Relaxed surfaces of Ge2SSe (P21/m)

Miller indices refer to the conventional cell with roughly a = 10.7 Å, b = 3.7 Å, c = 4.4 Å, beta = 90.3°. A slab's termination, or an adsorbate's site, needn't be the most stable one. Unless it was free, the lattice is the bulk crystal's, which may come from another functional.

A (100) slab (4 Ge, 2 S and 2 Se atoms), relaxed in r2SCAN+rVV10:
8
Lattice="3.7076 0 0 0 4.4993 0 0 0 21.7701" pbc="T T F"
Ge 0.927 1.715 6.988
Se 2.781 4.484 7.14
S 0.927 2.235 9.33
Ge 2.781 3.815 9.616
Ge 0.927 0.482 12.155
S 2.781 2.062 12.44
Se 0.927 4.312 14.631
Ge 2.781 2.582 14.782

A (100) slab (4 Ge, 2 S and 2 Se atoms), relaxed in r2SCAN+rVV10:
8
Lattice="3.7076 0 0 0 4.4993 0 0 0 22.1522" pbc="T T F"
Ge 0.927 0.539 6.997
S 2.781 2.12 7.282
Se 0.927 4.385 9.443
Ge 2.781 2.653 9.629
Ge 0.927 1.745 12.524
Se 2.781 0.013 12.709
S 0.927 2.278 14.87
Ge 2.781 3.859 15.155

A (301) slab (16 Ge, 8 S and 8 Se atoms), relaxed in r2SCAN+rVV10:
32
Lattice="3.7076 0 0 0 17.3189 0 0 0 25.2167" pbc="T T F"
Se 2.781 12.832 6.907
S 0.927 9.847 7.384
Ge 0.927 14.328 7.767
Ge 0.927 7.547 8.241
Ge 2.781 10.906 8.552
Se 2.781 16.551 9.648
S 2.781 8.066 9.758
Se 0.927 4.821 9.949
Ge 2.781 3.157 9.954
S 0.927 13.43 10.021
Ge 0.927 0.633 10.645
Ge 0.927 10.434 11.155
Ge 2.781 14.502 11.206
Ge 2.781 6.639 11.712
S 2.781 11.399 12.427
Se 2.781 2.745 12.559
Se 0.927 8.199 12.658
S 0.927 16.865 12.79
Ge 0.927 4.305 13.505
Ge 0.927 13.762 14.011
Ge 2.781 0.51 14.061
Ge 2.781 10.311 14.572
S 2.781 14.834 15.195
Se 2.781 6.123 15.268
Ge 0.927 7.787 15.263
S 0.927 2.879 15.459
Se 0.927 11.712 15.569
Ge 0.927 0.038 16.665
Ge 2.781 3.397 16.976
Ge 2.781 13.935 17.45
S 2.781 1.098 17.833
Se 0.927 15.432 18.31

A (201) slab (12 Ge, 6 S and 6 Se atoms), relaxed in r2SCAN+rVV10:
24
Lattice="3.7076 0 0 0 14.0647 0 0 0 22.6686" pbc="T T F"
S 0.927 8.514 7.06
Se 2.781 11.57 7.189
Ge 0.927 6.086 7.449
Ge 2.781 1.397 8.261
Ge 2.781 9.315 8.421
Ge 0.927 12.804 8.38
Se 0.927 3.038 8.568
S 2.781 6.279 9.042
S 0.927 11.415 10.356
Ge 2.781 4.467 10.656
Se 2.781 0.522 10.751
Ge 0.927 8.24 10.897
Ge 2.781 12.137 11.772
Se 0.927 5.79 11.918
Ge 0.927 1.846 12.012
S 2.781 8.963 12.313
S 0.927 0.033 13.627
Se 2.781 3.275 14.1
Ge 0.927 11.062 14.247
Ge 2.781 7.573 14.288
Ge 0.927 4.916 14.408
Ge 2.781 0.227 15.22
Se 0.927 8.808 15.48
S 2.781 11.863 15.609
